Relaxed structures: amorphous Ge17Sn15Te53S15

A learned potential made each cell by melting and quenching, and DFT then relaxed it at 0 K.

A cell of the glass, with its volume free (17 Ge, 15 S, 15 Sn and 53 Te atoms), relaxed in r2SCAN+rVV10:
100
Lattice="14.8297 0 0 0 14.8297 0 0 0 14.8297" pbc="T T T"
Ge 4.848 10.789 0.023
Te 7.325 13.5 0.044
Te 1.239 3.367 0.123
S 6.677 9.523 0.46
Te 11.462 14.117 0.535
S 7.078 2.007 0.586
Ge 4.022 2.72 0.627
S 7.196 5.995 0.842
S 13.095 5.439 0.87
Sn 12.369 11.255 0.857
Ge 8.112 11.134 0.989
Ge 9.384 5.999 1.371
Sn 12.513 7.886 1.424
Sn 2.534 13.923 1.566
Sn 13.481 1.975 1.709
S 10.009 3.865 1.752
Te 3.573 5.719 1.944
Sn 9.176 14.095 2.096
Ge 8.036 2.922 2.323
Te 4.389 11.897 2.328
Ge 6.016 5.904 2.782
Te 14.661 14.315 2.94
Sn 3.439 8.57 3.09
Te 10.211 7.284 3.449
Te 14.73 10.522 3.375
Te 14.604 7.726 3.532
Te 8.766 11.663 3.495
Te 3.371 1.258 3.563
Te 11.873 11.066 3.72
S 6.758 4.007 3.78
Te 13.923 4.127 3.826
Te 12.143 0.285 4.037
Te 8.978 1.25 4.084
Te 6.185 8.106 4.121
Te 5.566 0.303 4.877
Sn 10.891 4.479 4.994
S 2.567 12.613 5.115
Sn 1.421 0.052 5.46
Te 3.961 4.211 5.813
Sn 12.53 8.531 5.834
Te 5.962 10.876 5.79
Te 2.303 8.265 5.95
Te 0.087 2.886 6.07
Ge 12.968 1.11 6.359
Sn 0.85 11.023 6.477
Te 8.175 5.45 6.594
Sn 4.366 13.071 6.915
Te 9.692 13.193 6.975
Ge 5.286 2.13 7.076
Te 9.684 9.317 7.122
Te 12.317 5.912 7.175
Ge 4.28 9.487 7.152
Te 14.268 13.925 7.385
Te 11.087 2.394 7.532
Te 3.042 0.753 7.817
Ge 3.891 5.556 7.998
Ge 9.927 6.81 7.98
Sn 8.534 0.921 8.063
Te 5.732 7.573 8.363
Te 1.537 6.519 8.586
Te 13.744 9.267 8.584
Te 3.028 11.101 8.746
Ge 11.338 10.104 9.03
Te 7.671 4.058 9.066
Te 11.463 12.775 9.097
Te 5.998 13.892 9.265
Te 7.88 11.939 9.4
Te 4.414 4.097 10.064
Te 8.869 6.56 10.373
Te 1.327 1.53 10.818
Te 4.552 8.31 10.772
Te 9.527 0.599 10.882
Te 11.443 2.963 10.904
Te 1.732 4.735 10.902
Te 1.725 13.52 10.905
Te 10.324 9.133 11.219
Te 7.031 1.726 11.465
Te 13.009 5.571 11.587
S 1.393 9.808 11.59
Te 7.485 10.59 11.936
Ge 14.043 8.882 11.962
Te 12.796 11.568 12.202
Te 6.168 7.092 12.626
Te 5.076 12.016 12.562
Ge 0.114 12.94 12.835
Sn 9.723 12.544 13.006
Ge 1.402 1.333 13.389
S 4.736 3.665 13.442
Sn 7.449 3.822 13.528
Te 10.847 2.838 13.632
Sn 3.563 5.964 13.559
Ge 11.87 5.224 13.848
Ge 1.51 9.816 13.783
S 14.458 0.021 13.937
Te 3.738 0.246 14.022
S 10.189 6.751 14.236
S 14.783 8.327 14.24
S 1.144 11.882 14.589
S 3.411 9.028 14.689
S 9.978 10.49 14.739

A cell of the glass, with its volume free (17 Ge, 15 S, 15 Sn and 53 Te atoms), relaxed in r2SCAN+rVV10:
100
Lattice="14.7786 0 0 0 14.7786 0 0 0 14.7786" pbc="T T T"
Te 7.845 10.679 0.077
Te 12.127 5.807 0.281
Te 0.924 12.352 0.48
Te 7.471 7.667 0.746
Te 6.955 1.863 1.031
Te 12.039 10.594 0.974
Ge 9.575 1.797 1.238
Te 10.613 14.14 1.163
Sn 2.195 9.697 1.408
Te 3.558 6.677 1.453
Ge 6.699 14.122 1.665
S 3.172 2.859 1.99
Te 8.714 5.206 1.953
Te 14.185 6.047 2.232
Ge 5.465 8.214 2.376
Sn 1.707 0.668 2.502
Te 4.751 10.706 2.717
Sn 13.962 11.731 2.723
Sn 5.626 4.377 2.823
S 14.311 2.248 2.876
Te 8.711 13.039 2.937
Te 10.324 2.983 3.365
Te 4.748 14.123 3.364
S 0.558 9.818 3.503
S 9.659 8.567 3.644
Sn 12.539 0.644 4.073
Ge 8.616 6.692 4.093
S 14.58 13.597 4.145
Te 12.379 5.637 4.478
Te 11.322 11.448 4.532
Te 6.074 7.061 4.709
Ge 0.181 2.919 4.944
Te 1.008 5.4 4.974
Sn 2.042 11.503 4.996
Sn 3.642 4.014 5.087
Te 6.586 2.531 5.192
Te 2.297 1.464 5.451
Te 7.018 10.912 5.614
Sn 6.538 13.888 5.798
Te 13.301 7.928 5.911
Sn 10.479 8.998 6.018
Te 9.807 5.549 6.088
S 3.23 9.473 6.223
S 10.149 0.002 6.268
Te 13.045 2.211 6.471
Ge 10.749 12.639 6.74
Te 14.587 10.812 6.966
Te 3.846 13.343 7.036
Te 7.097 4.459 7.065
Ge 4.825 10.719 7.46
Te 3.852 4.936 7.832
Te 8.529 11.758 7.92
Te 1.226 4.177 8.197
Sn 1.91 8.685 8.346
Ge 9.61 0.498 8.385
Te 12.478 6.535 8.45
Te 12.895 12.531 8.354
S 7.387 0.858 8.655
S 10.247 2.635 8.735
Ge 8.036 2.993 9.094
Te 0.159 0.029 9.273
Te 4.647 8.05 9.605
S 2.358 10.979 9.676
S 10.325 13.677 9.708
Ge 3.74 13.776 9.694
Te 4.378 1.592 9.813
Te 9.406 7.444 9.804
Te 13.34 8.763 10.059
Te 1.703 2.295 10.395
Te 5.926 12.428 10.412
Ge 4.297 10.368 10.726
Te 11.239 5.298 10.943
Ge 12.239 0.922 11.081
Te 7.028 4.232 11.073
Ge 10.873 9.605 11.057
Sn 1.466 13.034 11.289
Te 13.455 3.46 11.518
Te 13.498 11.431 11.647
Te 2.164 6.214 11.996
Te 9.469 1.063 12.089
Te 7.85 7.154 12.101
Ge 1.34 8.852 12.116
Te 7.78 9.973 12.173
Sn 5.744 1.61 12.637
Ge 12.815 7.094 12.585
Sn 10.697 13.294 13.01
S 11.176 8.607 13.114
S 12.805 14.704 13.135
Te 3.687 9.93 13.276
S 4.479 3.741 13.415
Sn 4.664 6.989 13.439
Te 1.414 1.064 13.836
Te 10.156 3.098 13.815
Te 3.84 14.283 13.825
Te 6.713 13.176 13.99
S 0.135 8.606 14.109
Ge 14.028 10.69 14.077
Te 0.941 5.067 14.343
Sn 13.224 3.11 14.398
Ge 2.736 3.137 14.631

A cell of the glass, with its volume free (17 Ge, 15 S, 15 Sn and 53 Te atoms), relaxed in r2SCAN+rVV10:
100
Lattice="14.7614 0 0 0 14.7614 0 0 0 14.7614" pbc="T T T"
Te 12.912 13.344 0.036
Sn 8.904 9.703 0.134
Sn 12.773 10.39 0.308
Te 6.495 5.188 0.369
Te 9.937 6.713 0.484
Sn 4.089 8.99 0.699
Sn 1.271 0.804 0.869
Te 9.623 0.583 1.06
Te 5.282 2.533 1.14
Sn 11.14 3.142 1.225
Te 4.019 14.705 1.2
Te 12.448 7.192 1.546
Te 4.161 6.278 1.702
S 10.587 10.667 1.659
Te 14.56 4.835 2.1
Te 6.937 8.743 2.201
Ge 0.577 8.281 2.418
Te 1.482 12.695 2.439
Sn 8.019 5.898 2.811
Te 14.263 10.759 3.032
Te 1.755 2.988 3.076
Sn 9.295 12.626 3.075
Te 3.037 8.547 3.438
Te 5.531 12.274 3.612
Ge 6.052 2.907 3.713
Te 8.696 3.077 3.712
Te 11.937 1.498 3.869
Te 12.11 13.456 3.923
Ge 11.829 6.931 4.135
S 9.631 7.255 4.284
Ge 7.043 10.281 4.398
Te 5.659 5.38 4.636
S 12.344 4.794 4.722
Sn 14.534 1.977 4.879
S 9.108 10.778 4.969
S 12.957 8.426 5.213
Te 4.562 1.368 5.314
Te 0.611 14.171 5.44
Te 8.628 14.611 5.44
Ge 6.098 14.013 5.501
Te 0.799 6.854 6.184
Te 6.187 8.656 6.203
Ge 8.271 2.706 6.544
Ge 13.551 5.096 6.601
Te 11.721 12.241 6.769
Sn 9.011 8.033 6.853
Te 3.104 10.031 6.961
Te 0.493 10.975 7.024
S 14.402 3.09 7.08
S 10.5 2.587 7.211
Te 7.441 5.388 7.243
Te 2.411 0.106 7.376
Ge 8.988 12.632 7.403
Te 2.813 5.78 7.798
Te 5.672 12.778 7.772
Sn 13.798 8.633 8.052
Te 12.015 6.104 8.486
Te 13.279 14.207 8.749
S 6.217 1.91 8.841
Ge 10.635 3.91 8.966
Te 11.209 10.419 9
S 9.076 14.358 9.216
Sn 1.12 12.812 9.309
Ge 6.897 14.53 9.263
Sn 3.197 8.513 9.393
Ge 8.086 8.515 9.512
Ge 0.931 5.674 9.934
Te 8.437 4.867 9.976
S 0.768 8.076 10.003
Te 5.844 7.133 10.27
S 2.828 2.512 10.353
S 11.7 2.623 10.492
Te 7.732 10.934 10.504
Ge 4.971 1.928 10.691
Sn 11.79 12.668 10.82
Te 14.226 1.127 10.943
Te 9.812 7.354 11.267
Te 3.387 10.727 11.433
Te 14.113 11.018 11.48
Te 5.449 14.254 11.496
S 2.601 6.009 11.65
Ge 3.196 3.932 12.075
Te 8.508 1.683 12.154
S 5.418 3.524 12.226
Ge 5.873 10.445 12.238
Te 1.565 14.638 12.246
Ge 11.947 3.781 12.439
Te 13.301 6.012 12.409
Te 10.696 9.758 12.629
Te 5.929 7.899 12.918
Te 10.358 14.452 13.206
Ge 0.154 12.715 13.263
Te 9.469 4.001 13.455
S 2.105 3.47 13.967
Te 13.131 2.226 14.091
Sn 0.694 5.53 14.24
Sn 6.949 0.33 14.349
Te 1.244 8.337 14.446
Te 6.711 11.725 14.37
Te 2.173 11.66 14.657

A cell of the glass, with its volume free (17 Ge, 15 S, 15 Sn and 53 Te atoms), relaxed in r2SCAN+rVV10:
100
Lattice="14.8375 0 0 0 14.8375 0 0 0 14.8375" pbc="T T T"
Te 5.019 4.252 0.244
Te 9.917 9.406 0.177
Sn 11.566 4.522 0.349
Te 0.913 12.522 0.36
Sn 3.479 9.219 0.709
Te 5.722 13.972 1.103
S 5.95 8.112 1.17
S 9.133 5.163 1.253
Ge 8.41 11.214 1.286
Te 10.093 13.226 1.334
Sn 4.001 1.82 1.83
Te 13.156 7.646 1.758
Sn 12.179 10.517 1.752
Ge 5.078 6.146 1.943
Te 1.311 3.037 2.195
Sn 8.65 7.654 2.335
Te 2.676 6.933 2.489
Te 13.439 14.573 2.66
S 2.589 14.211 2.816
Te 7.849 1.902 2.947
Ge 0.934 0.706 3.314
Ge 8.599 4.347 3.256
Te 4.15 11.014 3.297
Sn 1.372 11.76 3.361
Te 12.087 2.095 3.502
Te 7.721 10.381 3.723
Te 6.608 5.901 4.109
Te 11.141 7.344 4.106
S 4.1 2.735 4.212
Te 10.138 13.364 4.198
Te 10.427 10.52 4.504
S 1.117 9.169 4.575
Ge 3.448 8.685 4.686
Te 14.512 5.513 4.753
Ge 6.078 2.123 4.903
Te 10.463 4.727 5.056
S 13.391 11.225 5.522
Sn 13.824 2.949 5.576
Te 6.486 14.489 5.761
Te 0.949 1.026 5.916
Sn 13.057 13.695 5.967
Ge 0.407 10.217 6.529
Te 2.178 12.505 6.523
Te 8.479 7.728 6.685
Sn 8.949 1.111 6.867
Te 6.538 3.703 6.943
Ge 0.58 6.222 7.075
S 2.74 6.761 7.097
Te 4.271 10.553 7.18
Te 10.24 13.367 7.404
S 12.349 2.555 7.515
Te 8.141 11.431 7.825
Te 4.616 14.744 7.848
Sn 10.388 9.504 7.951
S 0.593 4.271 8.207
Te 13.981 8.088 8.159
Te 6.621 8.789 8.508
Te 11.851 6.241 8.598
S 13.715 13.263 8.667
Ge 13.297 4.119 8.828
Ge 5.834 2.04 8.874
Ge 1.094 12.985 8.914
Ge 3.16 7.233 9.309
Ge 3.379 9.763 9.516
Te 8.067 0.828 9.623
Te 2.142 0.444 9.789
Te 5.436 5.988 9.828
Ge 13.652 0.601 9.891
Te 9.699 4.142 9.997
S 11.278 0.625 10.203
Sn 6.989 12.825 10.297
Te 1.141 10.819 10.354
Te 4.479 3.476 10.728
S 1.635 6.523 10.735
Te 9.379 8.587 10.751
Te 11.197 12.169 10.923
Te 5.393 10.409 11.067
Te 13.64 3.473 11.336
Ge 11.187 2.479 11.447
Te 11.922 9.578 11.548
Ge 9.605 6.102 11.799
Te 5.181 14.65 11.853
Sn 13.833 6.605 12.032
Ge 1.615 0.048 12.357
Te 8.847 12.241 12.415
Te 13.943 14.384 12.413
Sn 3.15 5.482 12.642
Te 7.449 5.542 13.063
S 3.913 7.851 13.173
S 11.344 6.304 13.259
Te 3.041 12.93 13.343
S 2.265 1.895 13.413
Sn 6.432 8.251 13.391
Te 10.351 2.157 13.824
Te 6.792 0.671 13.927
Te 13.711 11.035 13.885
Te 0.646 5.353 14.205
Te 0.024 8.514 14.369
Sn 14.827 2.385 14.451
Te 6.324 11.527 14.606

A cell of the glass, with its volume free (17 Ge, 15 S, 15 Sn and 53 Te atoms), relaxed in r2SCAN+rVV10:
100
Lattice="14.7766 0 0 0 14.7766 0 0 0 14.7766" pbc="T T T"
Sn 4.839 4.862 0.127
Te 13.479 5.842 0.156
Sn 3.324 12.261 0.408
S 2.544 3.834 0.638
Te 7.355 7.531 0.697
S 5.545 10.607 0.735
Te 0.008 13.001 0.79
Sn 7.55 14.043 0.849
Te 9.058 5.295 0.941
Ge 13.441 8.318 1.117
Te 11.835 12.299 1.621
Te 3.491 7.386 1.998
Te 8.995 11.743 1.987
Te 10.95 8.389 2.16
Te 13.17 1.958 2.254
Te 8.918 1.381 2.43
Ge 0.073 0.043 2.642
Ge 4.484 9.78 2.564
Ge 3.072 3.134 2.691
Te 2.658 0.548 2.916
Te 5.638 3.421 2.929
S 2.936 11.292 2.92
Te 0.059 9.589 2.974
Te 5.547 13.345 3.029
Sn 5.956 6.456 3.49
Sn 11.385 0.124 3.697
Te 13.863 5.426 3.674
Ge 11.587 6.734 4.127
Sn 12.051 10.485 4.099
S 1.952 4.267 4.296
Te 6.155 9.414 4.472
Te 7.387 14.774 4.514
Ge 8.299 11.745 4.65
Te 9.446 5.346 4.756
Ge 14.535 7.735 4.811
Te 14.227 13.39 4.798
S 9.544 9.603 5.316
Ge 0.879 2.518 5.632
S 12.45 8.019 5.796
Sn 4.153 11.102 5.925
S 10.213 12.8 5.852
Te 2.266 13.926 5.998
Te 5.082 5.751 6.222
Te 11.458 1.797 6.257
S 7.971 2.473 6.397
Te 1.68 8.406 6.407
Sn 5.385 2.633 6.467
Te 13.972 4.522 6.753
Te 6.494 12.786 6.945
Sn 2.107 5.599 7.03
Ge 10.105 10.881 7.044
Sn 13.883 0.481 7.204
S 2.467 2.787 7.458
Te 9.432 5.966 7.474
Sn 9.683 14.762 7.742
Te 6.518 7.667 7.769
Te 1.379 11.955 7.824
Te 4.58 14.603 7.902
Te 12.524 10.86 8.043
Ge 8.3 3.658 8.261
Te 4.237 9.23 8.29
Te 8.164 10.282 8.827
Te 12.245 13.456 9.009
Te 13.78 3.148 9.304
Te 5.858 3.803 9.283
Ge 1.588 3.447 9.468
S 2.134 5.598 9.544
S 9.644 8.614 9.77
Ge 2.459 13.467 9.803
Te 9.537 2.289 10.128
S 1.307 9.002 10.65
Te 4.445 11.617 10.587
Sn 6.732 1.356 10.7
Te 12.72 7.225 10.846
Te 9.029 12.56 10.832
Te 2.74 1.879 11.233
Sn 11.283 10.036 11.231
Te 8.643 5.856 11.601
Te 13.588 0.678 11.661
Ge 2.223 10.692 11.808
Te 0.761 12.767 11.87
S 6.527 9.354 12.166
Te 3.995 6.35 12.327
Ge 14.729 8.147 12.253
Te 12.256 3.98 12.615
Te 5.209 13.312 12.725
Te 9.771 14.576 12.71
Ge 8.209 8.082 13.013
Te 0.74 2.101 13.08
Ge 11.374 6.515 13.181
Sn 7.688 11.58 13.234
S 9.928 9.404 13.405
Te 6.333 2.529 13.504
Ge 8.464 4.026 13.537
Te 1.287 6.235 13.494
Te 12.346 13.87 13.738
S 2.627 9.966 13.911
Te 13.643 9.978 13.864
Sn 4.766 8.524 14.073
Te 10.57 2.643 14.371

A cell of the glass, with its volume free (17 Ge, 15 S, 15 Sn and 53 Te atoms), relaxed in r2SCAN+rVV10:
100
Lattice="14.7381 0 0 0 14.7381 0 0 0 14.7381" pbc="T T T"
Te 6.389 2.103 0.041
Te 12.678 7.022 0.071
Sn 7.99 10.793 0.225
Te 13.654 14.732 0.256
Te 1.155 13.057 0.525
Te 10.281 8.74 0.681
Te 2.094 7.045 0.887
Te 10.518 2.34 0.956
Te 9.262 13.412 1.043
Te 2.383 1.187 1.132
S 8.433 5.421 1.137
Ge 8.171 3.229 1.603
Te 14.238 3.549 1.663
Te 3.668 3.565 2.145
Te 13.446 11.118 2.058
Sn 11.571 4.84 2.202
S 2.74 10.336 2.347
Te 4.684 14.019 2.509
Ge 7.417 6.842 2.672
Ge 11.414 9.657 2.852
Sn 0.351 8.78 3.12
S 5.412 6 3.245
Te 6.915 9.518 3.247
Sn 2.188 12.609 3.506
S 9.86 11.118 3.577
Sn 1.292 3.937 4.028
Te 7.483 2.686 4.09
Sn 4.203 9.351 4.081
Te 13.221 13.116 4.244
Te 12.253 7.695 4.342
S 1.711 1.416 4.361
Sn 4.383 1.711 4.381
Te 6.304 12.552 4.351
Te 9.562 0.123 4.471
S 8.692 6.208 4.593
Te 12.605 3.286 4.68
Te 2.796 7.081 4.965
Ge 10.746 12.583 5.075
Sn 6.432 5.115 5.383
Te 0.592 10.397 5.612
Sn 14.34 0.795 5.898
S 4.143 3.955 5.942
Te 4.247 11.482 5.924
Ge 8.373 8.158 5.954
Te 10.833 3.653 6.749
S 6.252 7.335 6.672
Ge 10.218 1.075 6.792
Ge 1.404 8.241 6.835
Te 4.845 0.279 6.981
Te 9.392 11.367 7.049
Sn 12.262 8.761 7.116
S 12.146 0.232 7.596
Ge 5.118 2.772 7.606
S 7.145 3.795 7.572
Te 14.252 6.639 7.585
Sn 13.485 11.789 7.6
Te 1.08 13.595 7.557
S 0.166 2.628 7.696
Te 10.005 7.09 8.034
Te 8.48 0.611 8.686
Te 2.835 9.467 8.716
Te 3.783 5.821 8.924
Ge 1.468 1.119 9.017
Sn 12.575 2.403 9.046
Sn 6.734 6.166 9.091
Te 9.993 12.714 9.327
Te 0.237 10.11 9.681
Te 3.878 3.232 9.831
Ge 9.274 9.083 9.835
Te 5.537 11.837 9.909
Te 4.173 14.196 9.923
Te 11.623 10.366 10.348
Te 12.68 5.08 10.517
Te 10.112 1.807 10.73
S 6.077 8.485 10.698
Ge 9.898 4.789 10.952
Te 13.158 13.474 11.001
Te 14.31 1.211 11.125
Ge 3.79 7.767 11.134
Sn 1.202 12.04 11.819
S 0.88 7.134 12.05
Sn 13.133 7.922 11.97
Te 6.548 4.835 12.083
Te 9.666 7.535 12.072
Ge 6.91 12.314 12.052
S 7.829 14.376 12.061
Ge 7.099 7.338 12.38
S 8.507 10.845 12.462
Te 1.852 4.068 12.651
Te 11.601 3.729 12.814
Te 3.426 10.135 12.756
Te 2.934 1.528 13.172
Te 14.147 10.308 13.535
Ge 1.464 8.669 13.591
Te 11.705 13.427 13.6
Te 4.251 5.931 13.721
Te 5.476 12.651 14.268
Ge 7.406 14.503 14.275
Ge 0.197 5.393 14.548
Te 6.123 8.056 14.69
